Relaxed surfaces of CoPd3Y4Sb4 (P-43m)

Miller indices refer to the conventional cell with roughly a = 6.5 Å. A slab's termination, or an adsorbate's site, needn't be the most stable one. Unless it was free, the lattice is the bulk crystal's, which may come from another functional.

A (100) slab (2 Co, 6 Pd, 8 Sb and 8 Y atoms), relaxed in r2SCAN+rVV10:
24
Lattice="6.5025 0 0 0 6.5025 0 0 0 28.305" pbc="T T F"
Pd 0 3.251 8.011
Y 1.694 1.535 9.322
Sb 4.919 1.552 9.307
Sb 1.583 4.951 9.307
Y 4.809 4.967 9.322
Co 0 0 10.898
Pd 3.251 3.251 10.92
Sb 1.58 1.571 12.48
Y 4.893 1.619 12.513
Y 1.609 4.884 12.513
Sb 4.922 4.931 12.48
Pd 3.251 0 14.149
Pd 0 3.251 14.156
Y 1.619 1.609 15.792
Sb 4.931 1.58 15.825
Sb 1.571 4.922 15.825
Y 4.884 4.893 15.792
Co 0 0 17.408
Pd 3.251 3.251 17.385
Sb 1.552 1.583 18.998
Y 4.967 1.694 18.983
Y 1.535 4.809 18.983
Sb 4.951 4.919 18.998
Pd 3.251 0 20.294

A (100) slab (2 Co, 6 Pd, 8 Sb and 8 Y atoms, net moment 0.4 μB), relaxed in r2SCAN+rVV10 with the first 12 atoms held:
24
Lattice="6.5025 0 0 0 6.5025 0 0 0 26.6711" pbc="T T F"
Sb 1.576 1.576 10.844
Sb 4.926 4.926 10.844
Y 4.885 1.617 10.885
Y 1.617 4.885 10.885
Pd 3.251 0 12.519
Pd 0 3.251 12.519
Y 1.617 1.617 14.153
Sb 4.926 1.576 14.194
Sb 1.576 4.926 14.194
Y 4.885 4.885 14.153
Co 0 0 15.77
Pd 3.251 3.251 15.77
Y 1.607 1.607 7.687
Sb 4.938 1.565 7.675
Sb 1.565 4.938 7.675
Y 4.895 4.895 7.687
Co 0 0 9.265
Pd 3.251 3.251 9.279
Y 4.897 1.606 17.318
Y 1.606 4.897 17.318
Sb 1.567 1.567 17.387
Sb 4.936 4.936 17.387
Pd 3.251 0 18.773
Pd 0 3.251 18.773

A (110) slab (6 Co, 18 Pd, 24 Sb and 24 Y atoms), relaxed in r2SCAN+rVV10 with the first 24 atoms held:
72
Lattice="9.1959 0 0 0 13.005 0 0 0 26.8647" pbc="T T F"
Pd 0 0 12.248
Co 4.598 0 12.248
Y 2.311 1.617 12.248
Y 6.885 1.617 12.248
Sb 2.369 4.926 12.248
Sb 6.827 4.926 12.248
Pd 0 6.503 12.248
Co 4.598 6.503 12.248
Y 2.311 8.12 12.248
Y 6.885 8.12 12.248
Sb 2.369 11.429 12.248
Sb 6.827 11.429 12.248
Sb 4.598 1.576 14.477
Pd 2.299 3.251 14.547
Pd 6.897 3.251 14.547
Y 4.598 4.885 14.535
Sb 4.598 8.079 14.477
Pd 2.299 9.754 14.547
Pd 6.897 9.754 14.547
Y 4.598 11.388 14.535
Sb 0 1.576 14.617
Y 0 4.885 14.559
Sb 0 8.079 14.617
Y 0 11.388 14.559
Sb 2.255 4.905 7.539
Sb 6.941 4.905 7.539
Sb 2.255 11.408 7.539
Sb 6.941 11.408 7.539
Y 2.199 1.629 7.662
Y 6.997 1.629 7.662
Y 2.199 8.132 7.662
Y 6.997 8.132 7.662
Pd 4.598 0.008 7.766
Co 0 6.323 7.76
Pd 4.598 6.511 7.766
Co 0 12.825 7.76
Sb 0 1.573 9.901
Pd 2.3 3.21 9.946
Pd 6.896 3.21 9.946
Y 4.598 4.9 9.934
Sb 0 8.076 9.901
Pd 2.3 9.712 9.946
Pd 6.896 9.712 9.946
Y 4.598 11.403 9.934
Sb 4.598 1.605 9.973
Y 0 4.885 9.953
Sb 4.598 8.108 9.973
Y 0 11.388 9.953
Pd 4.598 6.456 16.847
Pd 4.598 12.958 16.847
Y 2.29 1.617 16.856
Y 6.906 1.617 16.856
Sb 2.22 4.944 16.866
Sb 6.976 4.944 16.866
Co 0 6.462 16.866
Y 2.29 8.119 16.856
Y 6.906 8.119 16.856
Sb 2.22 11.447 16.866
Sb 6.976 11.447 16.866
Co 0 12.965 16.866
Pd 2.317 3.242 19.002
Pd 6.879 3.242 19.002
Pd 2.317 9.745 19.002
Pd 6.879 9.745 19.002
Sb 0 1.552 19.102
Y 0 4.899 19.094
Y 4.598 4.9 19.113
Sb 0 8.054 19.102
Y 0 11.402 19.094
Y 4.598 11.403 19.113
Sb 4.598 1.603 19.287
Sb 4.598 8.106 19.287

A (210) slab (8 Co, 24 Pd, 32 Sb and 32 Y atoms, net moment 1.3 μB), relaxed in r2SCAN+rVV10:
96
Lattice="13.005 0 0 0 14.54 0 0 0 26.932" pbc="T T F"
Pd 3.213 7.069 7.922
Co 12.991 14.277 8.02
Sb 4.846 12.327 8.298
Sb 11.294 12.355 8.259
Sb 1.432 5.073 8.383
Sb 8.056 5.116 8.419
Y 1.613 12.402 8.447
Y 4.94 5.095 8.472
Y 11.252 5.305 8.521
Y 7.985 12.553 8.522
Pd 3.251 2.925 9.222
Pd 9.762 2.979 9.244
Pd 6.523 10.208 9.221
Pd 12.948 10.24 9.234
Y 4.97 0.6 9.748
Sb 1.653 0.739 9.726
Sb 8.16 0.764 9.777
Sb 4.981 7.948 9.788
Y 8.216 7.905 9.781
Y 11.414 0.662 9.863
Y 1.582 7.953 9.897
Sb 11.438 7.968 9.86
Co 6.504 5.839 10.563
Co 12.982 5.787 10.568
Pd 3.245 13.1 10.608
Pd 9.733 13.069 10.62
Sb 4.964 3.668 11.241
Y 1.65 3.663 11.26
Y 8.139 3.653 11.28
Sb 11.47 3.698 11.251
Y 4.91 10.914 11.277
Sb 8.117 10.908 11.335
Y 11.416 10.925 11.322
Sb 1.603 10.925 11.359
Pd 6.476 1.444 11.986
Pd 0.01 1.47 12.023
Pd 3.261 8.723 11.997
Pd 9.739 8.735 12.016
Sb 1.58 6.516 12.699
Sb 8.09 6.528 12.673
Y 4.891 6.551 12.714
Y 11.387 6.559 12.744
Y 1.614 13.799 12.747
Sb 4.937 13.741 12.751
Sb 11.45 13.742 12.791
Y 8.116 13.804 12.759
Co 6.535 11.63 13.443
Pd 3.282 4.359 13.463
Pd 9.785 4.365 13.469
Co 0.032 11.634 13.489
Sb 4.947 9.522 14.141
Y 4.884 2.165 14.188
Sb 8.083 2.208 14.233
Y 11.393 2.173 14.218
Y 1.614 9.46 14.173
Y 8.116 9.466 14.185
Sb 11.439 9.523 14.181
Sb 1.588 2.196 14.259
Pd 9.764 0.001 14.935
Pd 6.512 7.254 14.909
Pd 12.978 7.28 14.946
Pd 3.237 14.529 14.916
Y 4.913 12.339 15.61
Sb 8.106 12.339 15.573
Sb 1.614 12.356 15.597
Sb 4.967 5.026 15.681
Y 1.636 5.071 15.652
Y 8.152 5.061 15.672
Sb 11.467 5.056 15.691
Y 11.412 12.35 15.655
Pd 3.23 10.195 16.312
Pd 9.748 10.165 16.324
Co 0.001 2.885 16.369
Co 6.48 2.937 16.364
Y 8.085 0.771 17.035
Sb 4.936 0.756 17.072
Sb 11.484 0.776 17.144
Y 4.911 8.062 17.069
Y 1.713 0.819 17.151
Sb 1.657 7.96 17.155
Sb 8.155 7.985 17.206
Y 11.472 8.124 17.184
Pd 3.26 5.745 17.688
Pd 9.754 5.799 17.71
Pd 6.446 13.024 17.698
Pd 0.02 13.056 17.711
Y 4.749 3.419 18.411
Y 1.482 10.711 18.41
Sb 1.553 3.608 18.513
Y 11.442 3.629 18.46
Sb 7.934 3.651 18.549
Y 8.116 10.862 18.485
Sb 11.349 10.937 18.634
Sb 4.791 10.909 18.674
Co 6.488 8.987 18.912
Pd 9.716 1.655 19.01

A (111) slab (6 Co, 18 Pd, 24 Sb and 24 Y atoms), relaxed in r2SCAN+rVV10 with the first 32 atoms held:
72
Lattice="9.1959 0 0 0 15.9278 0 0 0 26.4487" pbc="T T F"
Sb 0 5.309 11.29
Sb 4.598 13.273 11.29
Sb 2.369 1.368 11.404
Sb 6.827 1.368 11.404
Sb 4.598 5.229 11.404
Sb 2.229 9.332 11.404
Sb 6.967 9.332 11.404
Sb 0 13.193 11.404
Pd 0 2.655 12.314
Co 4.598 2.655 12.314
Pd 2.299 6.637 12.314
Pd 6.897 6.637 12.314
Co 0 10.619 12.314
Pd 4.598 10.619 12.314
Pd 2.299 14.601 12.314
Pd 6.897 14.601 12.314
Y 4.598 0.013 13.248
Y 2.311 3.975 13.248
Y 6.885 3.975 13.248
Y 0 7.977 13.248
Y 2.287 11.939 13.248
Y 6.909 11.939 13.248
Y 0 0 13.267
Y 4.598 7.964 13.267
Sb 4.598 2.655 15.045
Sb 0 10.619 15.045
Sb 0 2.574 15.158
Sb 2.369 6.677 15.158
Sb 6.827 6.677 15.158
Sb 4.598 10.538 15.158
Sb 2.229 14.641 15.158
Sb 6.967 14.641 15.158
Sb 2.18 4.04 7.786
Sb 7.016 4.04 7.786
Sb 0 7.819 7.777
Sb 2.418 12.004 7.786
Sb 6.778 12.004 7.786
Sb 4.598 15.782 7.777
Co 0 5.302 8.464
Co 4.598 13.266 8.464
Pd 2.435 1.396 8.587
Pd 6.761 1.396 8.587
Pd 4.598 5.154 8.59
Pd 2.163 9.36 8.587
Pd 7.033 9.36 8.587
Pd 0 13.118 8.59
Y 0 2.647 9.482
Y 4.598 2.652 9.534
Y 2.3 6.631 9.482
Y 6.896 6.631 9.482
Y 0 10.616 9.534
Y 4.598 10.611 9.482
Y 2.298 14.595 9.482
Y 6.898 14.595 9.482
Co 0 0 16.038
Pd 0 7.938 16.045
Co 4.598 7.964 16.038
Pd 4.598 15.902 16.045
Pd 2.281 3.992 16.062
Pd 6.915 3.992 16.062
Pd 2.317 11.956 16.062
Pd 6.879 11.956 16.062
Y 2.259 1.311 17.042
Y 6.937 1.311 17.042
Y 0 5.301 16.981
Y 4.598 5.354 17.049
Y 2.339 9.275 17.042
Y 6.857 9.275 17.042
Y 0 13.318 17.049
Y 4.598 13.265 16.981
Sb 0 0.005 18.657
Sb 4.598 7.968 18.657
